Relaxed structures: P63/mmc V2GaC(0001) on Pm-3m TmTl(111)

3 cells of V2GaC(0001) on 1 of TmTl(111), with [01-10] along [10-1]; the film is strained by +4.0% and +4.0% in the plane and −3.3% along its normal. The learned potential PET-MAD placed the film on the substrate, for up to three pairs of terminations. DFT then relaxed up to 6 Å on each side of the interface, with the rest of the substrate held and the rest of the film rigid, and the same atoms of each slab alone.

The interface (6 C, 6 Ga, 6 Tl, 6 Tm and 12 V atoms), relaxed in r2SCAN+rVV10:
36
Lattice="5.243 0 0 -2.6215 4.5405 0 0 0 38.4" pbc="T T F"
Tm 0.002 0.001 7.112
Tl 0.002 3.027 7.635
Tm 2.622 1.512 9.029
Tl 0.001 0.001 10.229
Tm -0.001 3.025 11.24
Tl 2.621 1.514 12.396
Tm 0 0 13.467
Tl 0.001 3.023 14.597
Tm 2.625 1.503 15.616
Tl 2.62 4.531 16.76
Tm 0.003 3.001 18.106
Tl 2.632 1.492 18.667
V -0.852 1.524 20.918
V 1.755 3.028 20.915
V -0.858 4.532 20.917
C 0.894 1.527 21.908
C -1.727 3.017 21.908
C 0.876 4.539 21.904
V 0.014 0.001 22.956
V 2.635 1.514 22.963
V 0.014 3.028 22.968
Ga 1.759 0.005 25.011
Ga -0.861 1.508 25.01
Ga 1.769 3.028 25.01
V 2.635 1.511 27.039
V 0.013 3.025 27.039
V -2.608 4.538 27.039
C 0.887 1.511 28.087
C -1.734 3.025 28.087
C 0.887 4.538 28.087
V -0.858 1.511 29.131
V 1.764 3.024 29.131
V -0.858 4.538 29.131
Ga 2.649 1.511 31.155
Ga 0.027 3.025 31.155
Ga -2.594 4.538 31.155

The strained slab of P63/mmc V2GaC(0001) alone (6 C, 6 Ga and 12 V atoms), relaxed in r2SCAN+rVV10:
24
Lattice="5.243 0 0 -2.6215 4.5405 0 0 0 24" pbc="T T F"
V -0.862 1.499 6.892
V 1.759 3.013 6.892
V -0.862 4.526 6.892
C 0.886 1.5 7.849
C -1.736 3.014 7.849
C 0.886 4.527 7.849
V 2.634 1.502 8.922
V 0.013 3.016 8.922
V -2.609 4.529 8.922
Ga -0.861 1.501 10.976
Ga 1.761 3.015 10.976
Ga -0.861 4.528 10.976
V 2.634 1.502 13.006
V 0.012 3.015 13.006
V -2.609 4.529 13.006
C 0.886 1.502 14.054
C -1.736 3.015 14.054
C 0.886 4.529 14.054
V -0.859 1.501 15.097
V 1.762 3.014 15.097
V -0.859 4.528 15.097
Ga 2.648 1.502 17.121
Ga 0.026 3.015 17.121
Ga -2.595 4.529 17.121

The interface (6 C, 6 Ga, 6 Tl, 6 Tm and 12 V atoms), relaxed in r2SCAN+rVV10:
36
Lattice="5.243 0 0 -2.6215 4.5405 0 0 0 38.4" pbc="T T F"
Tl 0.002 3.034 7.236
Tm 2.623 1.516 8.177
Tl 5.239 0 9.085
Tm -0.003 3.026 10.434
Tl 2.622 1.516 11.502
Tm 0 0 12.631
Tl 0 3.027 13.701
Tm 2.601 1.509 15.12
Tl 2.596 4.537 15.662
Tm -0.033 3.018 17.432
Tl 2.587 1.503 18.456
Tm 2.585 4.531 18.58
V 0.89 1.564 20.81
V 3.503 2.958 20.809
V 0.78 4.538 20.813
C 2.598 4.536 21.742
C -0.022 3.02 21.831
C 2.599 1.51 21.852
V 4.359 1.502 22.87
V 1.731 3.04 22.87
V -0.909 4.533 22.87
Ga 0.854 1.511 24.918
Ga 3.476 3.019 24.919
Ga 0.85 4.536 24.918
V 4.347 1.507 26.948
V 1.726 3.02 26.948
V -0.896 4.534 26.948
C 2.6 1.507 27.996
C -0.022 3.02 27.996
C 2.6 4.534 27.996
V 0.855 1.506 29.039
V 3.476 3.02 29.039
V 0.855 4.533 29.039
Ga 4.361 1.507 31.063
Ga 1.74 3.021 31.063
Ga -0.882 4.534 31.063

The interface (6 C, 6 Ga, 6 Tl, 6 Tm and 12 V atoms), relaxed in r2SCAN+rVV10:
36
Lattice="5.243 0 0 -2.6215 4.5405 0 0 0 38.4" pbc="T T F"
Tl 0.002 3.034 7.387
Tm 2.623 1.516 8.328
Tl 5.239 0 9.236
Tm -0.003 3.026 10.585
Tl 2.622 1.516 11.653
Tm 0 0 12.781
Tl 0 3.027 13.852
Tm 2.609 1.512 14.945
Tl 2.601 4.532 15.895
Tm -0.034 3.021 17.383
Tl 2.586 1.506 17.993
Tm 2.589 4.535 19.082
Ga 1.085 1.999 20.524
Ga -1.476 2.562 20.526
Ga 0.292 4.5 20.529
V 4.359 1.445 22.639
V 1.741 3.067 22.639
V -0.976 4.526 22.64
C 2.583 1.499 23.659
C -0.039 3.014 23.665
C 2.584 4.529 23.735
V 3.464 3.003 24.748
V 0.824 4.526 24.75
V 0.842 1.515 24.75
Ga 4.332 1.5 26.786
Ga 1.71 3.013 26.786
Ga -0.911 4.527 26.786
V 0.834 1.503 28.846
V 3.456 3.016 28.846
V 0.834 4.53 28.846
C 2.58 1.501 29.901
C -0.042 3.015 29.901
C 2.58 4.529 29.901
V 4.327 1.5 30.865
V 1.705 3.013 30.865
V -0.916 4.527 30.865

The strained slab of P63/mmc V2GaC(0001) alone (6 C, 6 Ga and 12 V atoms), relaxed in r2SCAN+rVV10:
24
Lattice="5.243 0 0 -2.6215 4.5405 0 0 0 24" pbc="T T F"
Ga 0.836 1.471 6.869
Ga 3.453 2.991 6.869
Ga 0.838 4.505 6.869
V 4.332 1.48 8.902
V 1.709 2.993 8.902
V -0.911 4.506 8.902
C 2.584 1.479 9.961
C -0.038 2.993 9.961
C 2.584 4.506 9.961
V 0.836 1.48 11.013
V 3.458 2.993 11.014
V 0.836 4.507 11.014
Ga 4.331 1.476 13.043
Ga 1.71 2.989 13.043
Ga -0.912 4.503 13.043
V 0.833 1.478 15.102
V 3.455 2.992 15.102
V 0.833 4.505 15.102
C 2.579 1.477 16.158
C -0.043 2.991 16.158
C 2.579 4.504 16.158
V 4.326 1.476 17.122
V 1.704 2.989 17.122
V -0.917 4.503 17.122
